Relaxed structures from a DFT study of the aqueous cleavage of the Sn-O bond of Sn(OH)3-OSn(OH)2CH3 (a cluster model of a tin-oxo resist) by HF2⁻; 3 further explicit waters

They can include metastable forms and fragments. Learned potentials proposed many of the starting structures.

The reactants' complex (1 C, 2 F, 15 H, 9 O and 2 Sn atoms, charge -1, singlet), relaxed in B3LYP-D4 in a continuum of water:
29
pbc="F F F"
C 3.09 -0.807 -1.036
Sn 1.416 0.406 -0.584
O 0.295 0.015 -2.432
O 1.034 2.338 -0.84
O -0.165 -0.331 0.465
Sn -1.644 0.585 1.743
O 0.002 1.177 2.775
O -2.441 -1.244 1.934
O -2.342 1.787 0.32
F -0.996 -2.632 0.087
F -1.302 1.857 -2.124
O 2.187 1.081 1.431
O -0.785 -2.401 -2.462
O -2.811 1.378 3.216
H 3.608 -0.354 -1.891
H 2.7 -1.8 -1.299
H 3.738 -0.852 -0.153
H -0.466 0.712 -2.419
H -3.752 1.253 3.018
H -0.203 1.832 3.461
H -2.023 -1.868 1.296
H -1.908 1.715 -0.57
H -0.435 -1.301 0.251
H 1.386 1.174 2.055
H 2.79 0.443 1.848
H -0.17 -3.075 -2.789
H -0.881 -2.578 -1.479
H 0.189 2.396 -1.347
H -0.112 -0.904 -2.477

The products' complex (1 C, 2 F, 15 H, 9 O and 2 Sn atoms, charge -1, singlet), relaxed in B3LYP-D4 in a continuum of water:
29
pbc="F F F"
C -2.723 -3.124 -0.672
Sn -1.268 -1.682 -1.238
O -0.77 -1.37 1.011
O -1.441 -1.694 -3.282
O 0.727 -1.993 -1.348
Sn 2.018 1.508 0.205
O 1.403 -0.07 1.395
O 1.901 0.564 -1.576
O 4.013 1.19 0.469
F 2.302 3.247 -0.798
F 1.941 2.694 1.893
O -1.67 0.311 -1.084
O -0.611 2.629 2.685
O -0.117 1.998 0.096
H -2.202 -3.983 -0.228
H -3.394 -2.663 0.065
H -3.277 -3.428 -1.569
H 0.085 -0.828 1.173
H -0.745 -1.17 -3.708
H 2.134 -0.687 1.554
H 1.51 -0.333 -1.48
H 4.322 1.619 1.282
H -0.506 2.203 0.986
H -1.476 -0.929 1.509
H -1.919 0.671 -1.951
H -0.988 3.509 2.836
H 0.362 2.769 2.626
H 1.101 -2.267 -0.495
H -0.712 1.307 -0.358

An intermediate (1 C, 2 F, 15 H, 9 O and 2 Sn atoms, charge -1, singlet), relaxed in B3LYP-D4 in a continuum of water:
29
pbc="F F F"
C -2.699 0.431 -2.513
Sn -0.793 0.424 -1.575
O -0.157 2.314 -2.07
O -1.269 -1.639 -0.712
O -0.606 0.916 0.442
Sn 0.147 -0.011 2.274
O -1.267 0.942 3.387
O 1.513 1.486 2.391
O 1.588 -1.107 1.057
F 0.955 -0.963 3.87
F 1.011 -2.719 -0.783
O 0.956 -0.381 -2.172
O 2.781 0.722 -0.488
O -1.119 -1.569 1.887
H -3.456 0.308 -1.728
H -2.737 -0.412 -3.215
H -2.826 1.387 -3.038
H 0.76 2.47 -1.795
H 1.302 -1.806 0.368
H -0.912 1.763 3.76
H 1.959 1.618 1.538
H 2.159 -0.469 0.544
H 3.696 0.59 -0.78
H -0.506 1.88 0.514
H 1.067 -1.294 -1.816
H -1.38 -1.608 0.29
H 2.209 0.4 -1.234
H -0.439 -2.204 -0.804
H -1.936 -1.469 2.402

An intermediate (1 C, 2 F, 15 H, 9 O and 2 Sn atoms, charge -1, singlet), relaxed in B3LYP-D4 in a continuum of water:
29
pbc="F F F"
C 1.594 0.095 -3.049
Sn 1.079 0.855 -1.134
O 2.277 1.528 0.343
O 0.505 2.767 -1.592
O -0.839 0.486 -0.396
Sn -1.76 -0.47 1.342
O -1.573 1.281 2.38
O -1.9 -2.208 0.271
O 0.085 -1.095 1.986
F -3.501 0.184 0.52
F -2.783 -1.312 2.881
O 1.505 -1.154 -0.183
O 0.674 2.833 2.206
O 0.001 -2.969 -1.413
H 0.861 -0.681 -3.307
H 1.562 0.921 -3.771
H 2.602 -0.337 -2.988
H 2.749 0.8 0.778
H 0.456 -0.47 2.629
H -2.382 1.811 2.305
H -2.785 -2.291 -0.115
H 0.217 -3.894 -1.219
H -1.432 1.186 -0.719
H 1.051 -1.177 0.723
H 1.055 -1.886 -0.697
H 1.26 2.374 1.564
H -0.138 2.271 2.248
H 0.318 3.287 -0.794
H -0.756 -2.737 -0.799

An intermediate (1 C, 2 F, 15 H, 9 O and 2 Sn atoms, charge -1, singlet), relaxed in B3LYP-D4 in a continuum of water:
29
pbc="F F F"
C -2.394 -1.07 -0.868
Sn -0.391 -1.641 -0.439
O 0.111 -3.584 -0.249
O -0.98 -1.789 1.874
O 1.083 -0.583 0.355
Sn 1.636 1.289 -0.094
O 3.629 1.005 0.201
O 1.85 0.575 -2.213
O -0.377 1.734 -0.73
F 2.083 3.065 -0.949
F -2.207 1.987 0.749
O 0.429 -1.552 -2.375
O -0.971 0.728 2.706
O 1.2 2.107 1.733
H -3.04 -1.937 -0.67
H -2.45 -0.778 -1.925
H -2.659 -0.23 -0.214
H -0.075 -3.902 0.648
H -0.408 2.464 -1.368
H 3.78 0.116 0.559
H 1.575 1.221 -2.885
H -1.233 1.864 -0.018
H -0.098 1.142 2.488
H 1.032 -2.294 -2.542
H 1.294 -0.281 -2.368
H -0.986 -0.847 2.238
H -1.566 1.175 2.051
H -1.871 -2.14 2.031
H 2.003 2.156 2.274

An intermediate (1 C, 2 F, 15 H, 9 O and 2 Sn atoms, charge -1, singlet), relaxed in B3LYP-D4 in a continuum of water:
29
pbc="F F F"
C -0.13 0.73 -3.328
Sn -0.4 0.833 -1.219
O 0.392 2.682 -0.726
O -1.733 -1.153 -1.442
O 0.636 -0.208 0.112
Sn 0.081 -1.235 1.771
O 1.709 -2.442 1.819
O -1.21 -2.484 0.742
O -1.746 0.032 1.992
F 0.938 0.234 2.904
F -0.562 -2.022 3.518
O -2.105 1.337 -0.215
O 0.852 2.817 1.974
O 3.055 -1.1 -0.533
H -1.101 0.934 -3.8
H 0.219 -0.278 -3.584
H 0.609 1.491 -3.613
H 1.152 2.909 -1.285
H -2.537 -0.49 2.204
H 2.319 -2.177 1.105
H -0.788 -3.341 0.573
H 0.715 2.759 0.996
H 2.163 -0.687 -0.354
H -2.106 2.29 -0.027
H -1.972 0.578 1.161
H -1.468 -1.678 -2.214
H 0.886 1.887 2.28
H -1.565 -1.746 -0.638
H 3.696 -0.469 -0.174

An intermediate (1 C, 2 F, 15 H, 9 O and 2 Sn atoms, charge -1, singlet), relaxed in B3LYP-D4 in a continuum of water:
29
pbc="F F F"
C 0.066 2.86 -1.082
Sn 1.598 1.529 -0.449
O 3.291 2.65 -0.592
O 1.683 1.05 1.519
O -0.46 -0.031 -0.069
Sn -0.262 -2.212 0.641
O 1.146 -1.632 1.953
O 1.062 -2.399 -0.9
O -1.783 -1.806 1.956
F -0.161 -4.156 1.165
F -1.736 -2.646 -0.744
O 2.258 -0.028 -1.504
O -1.832 -0.458 -2.29
O -1.97 0.869 1.896
H -0.627 3 -0.243
H 0.535 3.81 -1.367
H -0.455 2.408 -1.936
H 4.09 2.114 -0.462
H 2.523 1.351 1.902
H 1.373 -0.681 1.818
H -1.433 1.268 2.597
H -2.619 -2.17 1.625
H -0.978 -0.029 -0.929
H 0.62 -2.757 -1.685
H 1.787 -0.875 -1.289
H -1.024 0.461 0.604
H -1.99 -1.349 -1.903
H -2.704 -0.039 -2.337
H -1.996 -0.106 2.104
